Relaxed surfaces of Ca3P2Se2Hf (R-3m)

Miller indices refer to the conventional cell with roughly a = 4.0 Å, c = 80.9 Å. A slab's termination, or an adsorbate's site, needn't be the most stable one. Unless it was free, the lattice is the bulk crystal's, which may come from another functional.

A (1 0 -1 16) slab (24 Ca, 8 Hf, 16 P and 16 Se atoms), relaxed in r2SCAN+rVV10 with the first 32 atoms held:
64
Lattice="3.9718 0 0 0 32.5928 0 0 0 24.0484" pbc="T T F"
Ca 0 30.203 10.419
P 1.986 32.337 10.353
Hf 0 1.555 10.507
P 1.986 7.614 10.542
Ca 0 25.996 10.51
Se 1.986 28.101 10.463
Ca 0 5.489 10.603
Se 1.986 19.68 10.649
Ca 0 21.785 10.603
Se 1.986 23.89 10.556
P 1.986 3.363 10.663
Hf 0 9.423 10.698
Se 1.986 15.469 10.742
Ca 0 17.574 10.696
Ca 0 13.367 10.786
P 1.986 11.233 10.852
P 0 1.68 13.196
Se 0 30.037 13.306
Ca 1.986 32.139 13.262
Hf 1.986 3.491 13.35
Ca 1.986 7.425 13.446
P 0 9.55 13.385
Ca 1.986 23.721 13.446
Se 0 25.826 13.399
Ca 1.986 27.932 13.353
P 0 5.299 13.506
Hf 1.986 11.359 13.541
Ca 1.986 19.51 13.539
Se 0 21.616 13.492
Ca 1.986 15.303 13.629
Se 0 17.405 13.585
P 0 13.169 13.695
Se 0 26.101 7.491
P 0 30.542 7.518
Se 0 21.818 7.584
Ca 1.986 23.955 7.648
Ca 1.986 28.282 7.565
P 0 5.815 7.698
Se 0 17.596 7.677
Ca 1.986 19.705 7.746
P 0 1.491 7.843
Ca 1.986 3.645 7.777
Se 0 13.426 7.761
Ca 1.986 15.507 7.84
Hf 1.986 32.253 7.89
P 0 9.301 8.032
Ca 1.986 11.373 7.963
Hf 1.986 7.504 8.082
P 1.986 3.612 16.016
Hf 0 5.409 15.966
Ca 0 1.54 16.086
P 1.986 11.422 16.206
Hf 0 13.253 16.159
Ca 0 29.999 16.208
Ca 0 9.269 16.271
Ca 0 25.801 16.302
Se 1.986 32.08 16.287
P 1.986 7.098 16.351
Ca 0 21.551 16.401
Se 1.986 27.91 16.372
P 1.986 14.964 16.531
Ca 0 17.224 16.483
Se 1.986 23.688 16.464
Se 1.986 19.405 16.557

A (1 0 -1 16) slab (24 Ca, 8 Hf, 16 P and 16 Se atoms), relaxed in r2SCAN+rVV10 with the first 32 atoms held:
64
Lattice="3.9718 0 0 0 32.5928 0 0 0 24.0484" pbc="T T F"
Se 0 26.101 6.241
Se 0 21.818 6.334
Ca 1.986 28.282 6.315
P 0 30.542 6.268
P 0 5.815 6.448
Se 0 17.596 6.427
Ca 1.986 23.955 6.398
Ca 1.986 3.645 6.527
Se 0 13.426 6.511
Ca 1.986 19.705 6.496
P 0 1.491 6.593
Ca 1.986 15.507 6.59
Hf 1.986 32.253 6.64
Ca 1.986 11.373 6.713
Hf 1.986 7.504 6.832
P 0 9.301 6.782
P 1.986 32.337 9.103
Se 1.986 28.101 9.213
Ca 0 30.203 9.169
Hf 0 1.555 9.257
P 1.986 7.614 9.292
Se 1.986 23.89 9.306
Ca 0 25.996 9.26
P 1.986 3.363 9.413
Ca 0 5.489 9.353
Hf 0 9.423 9.448
Ca 0 17.574 9.446
Se 1.986 19.68 9.399
Ca 0 21.785 9.353
Ca 0 13.367 9.536
Se 1.986 15.469 9.492
P 1.986 11.233 9.602
P 0 1.636 11.945
Hf 1.986 3.408 12.056
P 0 5.263 12.104
Ca 1.986 7.399 12.141
P 0 9.487 12.106
Se 0 30.071 12.124
Ca 1.986 32.143 12.113
Se 0 25.876 12.228
Ca 1.986 27.973 12.213
Hf 1.986 11.26 12.257
P 0 13.125 12.306
Se 0 21.656 12.325
Ca 1.986 23.764 12.318
Ca 1.986 15.313 12.353
Se 0 17.426 12.373
Ca 1.986 19.536 12.408
Hf 0 5.391 14.582
P 1.986 3.605 14.708
Hf 0 13.212 14.785
Ca 0 1.56 14.856
P 1.986 11.384 14.898
P 1.986 7.065 15.019
Ca 0 9.229 14.984
Ca 0 30.025 15.039
Ca 0 25.824 15.138
Se 1.986 32.107 15.117
P 1.986 14.914 15.219
Ca 0 17.183 15.248
Ca 0 21.552 15.234
Se 1.986 27.938 15.217
Se 1.986 23.705 15.316
Se 1.986 19.39 15.387

A (1 0 -1 16) slab with CO added as an adsorbate (1 C, 48 Ca, 16 Hf, 1 O, 32 P and 32 Se atoms), relaxed in r2SCAN+rVV10 with the first 64 atoms held:
130
Lattice="7.9435 0 0 0 32.5928 0 0 0 24.0484" pbc="T T F"
Se 0 26.101 6.241
Se 3.972 26.101 6.241
Se 0 21.818 6.334
Se 3.972 21.818 6.334
Ca 1.986 28.282 6.315
Ca 5.958 28.282 6.315
P 0 30.542 6.268
P 3.972 30.542 6.268
P 0 5.815 6.448
P 3.972 5.815 6.448
Se 0 17.596 6.427
Se 3.972 17.596 6.427
Ca 1.986 23.955 6.398
Ca 5.958 23.955 6.398
Ca 1.986 3.645 6.527
Ca 5.958 3.645 6.527
Se 0 13.426 6.511
Se 3.972 13.426 6.511
Ca 1.986 19.705 6.496
Ca 5.958 19.705 6.496
P 0 1.491 6.593
P 3.972 1.491 6.593
Ca 1.986 15.507 6.59
Ca 5.958 15.507 6.59
Hf 1.986 32.253 6.64
Hf 5.958 32.253 6.64
Ca 1.986 11.373 6.713
Ca 5.958 11.373 6.713
Hf 1.986 7.504 6.832
Hf 5.958 7.504 6.832
P 0 9.301 6.782
P 3.972 9.301 6.782
P 1.986 32.337 9.103
P 5.958 32.337 9.103
Se 1.986 28.101 9.213
Se 5.958 28.101 9.213
Ca 0 30.203 9.169
Ca 3.972 30.203 9.169
Hf 0 1.555 9.257
Hf 3.972 1.555 9.257
P 1.986 7.614 9.292
P 5.958 7.614 9.292
Se 1.986 23.89 9.306
Se 5.958 23.89 9.306
Ca 0 25.996 9.26
Ca 3.972 25.996 9.26
P 1.986 3.363 9.413
P 5.958 3.363 9.413
Ca 0 5.489 9.353
Ca 3.972 5.489 9.353
Hf 0 9.423 9.448
Hf 3.972 9.423 9.448
Ca 0 17.574 9.446
Ca 3.972 17.574 9.446
Se 1.986 19.68 9.399
Se 5.958 19.68 9.399
Ca 0 21.785 9.353
Ca 3.972 21.785 9.353
Ca 0 13.367 9.536
Ca 3.972 13.367 9.536
Se 1.986 15.469 9.492
Se 5.958 15.469 9.492
P 1.986 11.233 9.602
P 5.958 11.233 9.602
P 0 1.636 11.945
P 3.972 1.636 11.945
Hf 1.985 3.41 12.055
Hf 5.958 3.41 12.055
P 0 5.266 12.103
P 3.972 5.263 12.104
Ca 1.991 7.407 12.142
Ca 5.952 7.406 12.142
P 0 9.49 12.114
P 3.972 9.498 12.103
Se 0 30.072 12.124
Se 3.972 30.072 12.124
Ca 1.986 32.145 12.113
Ca 5.957 32.145 12.113
Se 0 25.877 12.227
Se 3.972 25.877 12.227
Ca 1.986 27.976 12.212
Ca 5.958 27.976 12.212
Hf 1.959 11.28 12.262
Hf 5.984 11.28 12.262
P 0 13.113 12.29
P 3.972 13.135 12.313
Se 0 21.656 12.326
Se 3.972 21.657 12.326
Ca 1.986 23.767 12.317
Ca 5.958 23.767 12.317
Ca 1.979 15.307 12.356
Ca 5.964 15.307 12.356
Se 0 17.428 12.379
Se 3.972 17.421 12.383
Ca 1.987 19.538 12.407
Ca 5.956 19.538 12.407
Hf 0 5.389 14.58
Hf 3.971 5.388 14.582
P 1.986 3.604 14.706
P 5.957 3.604 14.706
Hf 3.971 13.19 14.784
Hf 7.942 13.275 14.84
Ca 0 1.561 14.856
Ca 3.972 1.56 14.855
P 2.012 11.378 14.903
P 5.931 11.378 14.903
P 1.984 7.062 15.018
P 5.959 7.062 15.018
Ca 0 9.222 14.986
Ca 3.972 9.219 14.979
Ca 0 30.028 15.038
Ca 3.972 30.028 15.038
Ca 0 25.83 15.137
Ca 3.972 25.83 15.137
Se 1.986 32.107 15.117
Se 5.958 32.107 15.117
P 1.988 14.93 15.243
P 5.955 14.93 15.242
Ca 0 21.563 15.233
Ca 3.972 21.564 15.233
Se 1.986 27.94 15.217
Se 5.958 27.94 15.217
Ca 0 17.211 15.255
Ca 3.971 17.198 15.26
Se 1.986 23.71 15.316
Se 5.958 23.71 15.316
Se 1.987 19.4 15.391
Se 5.956 19.4 15.391
C 0.004 12.583 17.032
O 0.007 12.221 18.108

A (1 0 -1 16) slab with CO added as an adsorbate (1 C, 48 Ca, 16 Hf, 1 O, 32 P and 32 Se atoms), relaxed in r2SCAN+rVV10 with the first 64 atoms held:
130
Lattice="7.9435 0 0 0 32.5928 0 0 0 24.0484" pbc="T T F"
Se 0 26.101 6.241
Se 3.972 26.101 6.241
Se 0 21.818 6.334
Se 3.972 21.818 6.334
Ca 1.986 28.282 6.315
Ca 5.958 28.282 6.315
P 0 30.542 6.268
P 3.972 30.542 6.268
P 0 5.815 6.448
P 3.972 5.815 6.448
Se 0 17.596 6.427
Se 3.972 17.596 6.427
Ca 1.986 23.955 6.398
Ca 5.958 23.955 6.398
Ca 1.986 3.645 6.527
Ca 5.958 3.645 6.527
Se 0 13.426 6.511
Se 3.972 13.426 6.511
Ca 1.986 19.705 6.496
Ca 5.958 19.705 6.496
P 0 1.491 6.593
P 3.972 1.491 6.593
Ca 1.986 15.507 6.59
Ca 5.958 15.507 6.59
Hf 1.986 32.253 6.64
Hf 5.958 32.253 6.64
Ca 1.986 11.373 6.713
Ca 5.958 11.373 6.713
Hf 1.986 7.504 6.832
Hf 5.958 7.504 6.832
P 0 9.301 6.782
P 3.972 9.301 6.782
P 1.986 32.337 9.103
P 5.958 32.337 9.103
Se 1.986 28.101 9.213
Se 5.958 28.101 9.213
Ca 0 30.203 9.169
Ca 3.972 30.203 9.169
Hf 0 1.555 9.257
Hf 3.972 1.555 9.257
P 1.986 7.614 9.292
P 5.958 7.614 9.292
Se 1.986 23.89 9.306
Se 5.958 23.89 9.306
Ca 0 25.996 9.26
Ca 3.972 25.996 9.26
P 1.986 3.363 9.413
P 5.958 3.363 9.413
Ca 0 5.489 9.353
Ca 3.972 5.489 9.353
Hf 0 9.423 9.448
Hf 3.972 9.423 9.448
Ca 0 17.574 9.446
Ca 3.972 17.574 9.446
Se 1.986 19.68 9.399
Se 5.958 19.68 9.399
Ca 0 21.785 9.353
Ca 3.972 21.785 9.353
Ca 0 13.367 9.536
Ca 3.972 13.367 9.536
Se 1.986 15.469 9.492
Se 5.958 15.469 9.492
P 1.986 11.233 9.602
P 5.958 11.233 9.602
P 0 1.634 11.945
P 3.972 1.634 11.945
Hf 1.986 3.405 12.054
Hf 5.957 3.406 12.054
P 0 5.262 12.103
P 3.972 5.263 12.105
Ca 1.985 7.401 12.144
Ca 5.959 7.401 12.144
P 0 9.486 12.104
P 3.972 9.485 12.107
Se 0 30.069 12.124
Se 3.972 30.069 12.124
Ca 1.986 32.141 12.113
Ca 5.958 32.141 12.113
Se 0 25.875 12.228
Se 3.972 25.875 12.228
Ca 1.986 27.972 12.214
Ca 5.958 27.972 12.214
Hf 1.985 11.26 12.258
Hf 5.959 11.26 12.258
P 0 13.125 12.306
P 3.972 13.126 12.304
Se 0 21.656 12.325
Se 3.972 21.656 12.325
Ca 1.986 23.763 12.319
Ca 5.958 23.763 12.319
Ca 1.986 15.314 12.354
Ca 5.957 15.314 12.354
Se 0 17.427 12.373
Se 3.972 17.427 12.373
Ca 1.986 19.537 12.408
Ca 5.958 19.537 12.408
Hf 0 5.382 14.578
Hf 3.972 5.38 14.583
P 1.985 3.598 14.706
P 5.958 3.597 14.706
Hf 0 13.215 14.787
Hf 3.972 13.214 14.784
Ca 0 1.554 14.856
Ca 3.972 1.554 14.856
P 1.991 11.388 14.896
P 5.953 11.388 14.896
P 1.988 7.053 15.024
P 5.956 7.053 15.024
Ca 0 9.241 15.006
Ca 3.972 9.231 14.985
Ca 0 30.022 15.039
Ca 3.972 30.022 15.039
Ca 0 25.821 15.139
Ca 3.972 25.821 15.139
Se 1.986 32.102 15.117
Se 5.958 32.102 15.117
P 1.985 14.915 15.218
P 5.959 14.915 15.218
Ca 0 17.181 15.249
Ca 3.972 17.181 15.249
Ca 0 21.551 15.234
Ca 3.972 21.551 15.234
Se 1.986 27.935 15.218
Se 5.958 27.935 15.218
Se 1.986 23.703 15.316
Se 5.957 23.703 15.316
Se 1.986 19.39 15.388
Se 5.957 19.39 15.388
C 7.94 8.345 17.484
O 7.938 7.803 18.473
